Computed properties of Ba2MnH7 (Cm)

This crystal was built from Ba2ReH7 (Cm; itself a constructed crystal) by replacing Re by Mn.

How was it computed?
Structure relaxed by PBEsol in our DFT code. Relaxed separately: the hybrid HSE06 (our DFT code) and the hybrid HISS+SOC (our DFT code).

Computing times, on virtual CPUs of a shared Intel Xeon server
Method | k-points | One run
PBEsol (our DFT code) | 5×5×6 | 87 s on 1 CPU
r2SCAN (our DFT code) | 5×5×6 | 50 s on 1 CPU
MS-B86bl (VASP) | 5×5×6 | not given
HSE06 (our DFT code) | 3×3×3 | 84 s on 1 CPU
HISS+SOC (our DFT code) | 3×3×3 | 4.3 min on 4 CPUs
RPA@r2SCAN (VASP) | n/a | not given
PBEsol+DMFT (w2dynamics) | 8×8×8 | not given
One run is the wall time to compute the 10-atom cell from scratch, at fixed geometry with those k-points, plus any analysis of its bands, orbitals and charges, which differs between methods. Semilocal runs correct the energies, forces and stresses of HSE06 (our DFT code) and HISS+SOC (our DFT code) for a coarse k-mesh, and a single run's time leaves them out. The RPA's time for a cell covers about twenty starts of its program, on the primitive cell and several k-meshes, which count as one run. DMFT's k-points and times are for primitive cells, which can have fewer atoms, and one run covers its bands and all the iterations of its loop.

The relaxed crystal lies within 0.1 Å of the higher symmetry Fmm2. In a test of crystals so near a higher symmetry, about one in twenty had stopped over 1 meV per atom short of its minimum. The properties listed below are for a state with no moment on Mn. The formation energy's elemental references include antiferromagnetic fcc Mn. HISS is a doubly range-separated hybrid on PBE, with exact exchange only at middle range. The HSE06 k-mesh is coarse, which can put its gap about 0.05 eV off.

What does the calculation predict?
Band gap (eV): PBEsol gives 0.69, HSE06 gives 2.72, HISS+SOC gives 3.59
Formation energy (eV/atom): PBEsol gives −0.434, HSE06 gives −0.316
Volume per atom (Å³): PBEsol gives 12.72, HSE06 gives 13.06, HISS+SOC gives 12.93
Bulk modulus (GPa): PBEsol gives 41, HSE06 gives 41

In PBEsol the gap is indirect; the valence edge is mainly Mn d; the conduction edge is mainly Mn d and Ba d. Dynamical mean-field theory (PBEsol+DMFT in w2dynamics; U = 6 eV and J = 0.76 eV on Mn d) describes the paramagnet at 600 K. Such results depend on U and J, and a gap is typically 0.6 eV off. The paramagnet is an insulator, whose states are 88% Mn d just below the gap and 39% just above. It has a gap of about 0.6 eV and no large unscreened d moment.

What is known of its stability?
At 0 K, PBEsol finds no imaginary vibration at the zone centre, though the machine-learned potential PET-OMat-S+D3(BJ) finds it unstable, with imaginary vibration in a supercell of 80 atoms (down to 81i cm⁻¹). The RPA's numerical error is about 5 meV per atom in a crystal with a clear gap and 15 in one without, or at times three times that, so it doesn't resolve smaller differences. Its formation energies count from magnetic elements whose own energies can be 0.1 to 0.2 eV per atom off. In RPA@r2SCAN (VASP), at the PBEsol geometry and so with some strain energy, this crystal's formation energy from the elements is −0.372 eV/atom.

Where are the atoms?
The crystal is monoclinic (Cm). Its primitive cell in fractional coordinates:
a, b, c = 5.68, 5.68, 5.531 Å; α, β, γ = 118.39°, 118.39°, 94.33°
H 0.086 0.086 0.3144
H 0.1646 0.1646 0.9054
H 0.2749 0.2749 0.7022
H 0.7627 0.7627 0.0933
H 0.7862 0.7862 0.4974
H 0.7998 0.2007 0.5006
H 0.2007 0.7998 0.5006
Ba 0.746 0.2449 0.0003
Ba 0.2449 0.746 0.0003
Mn 0.003 0.003 0.501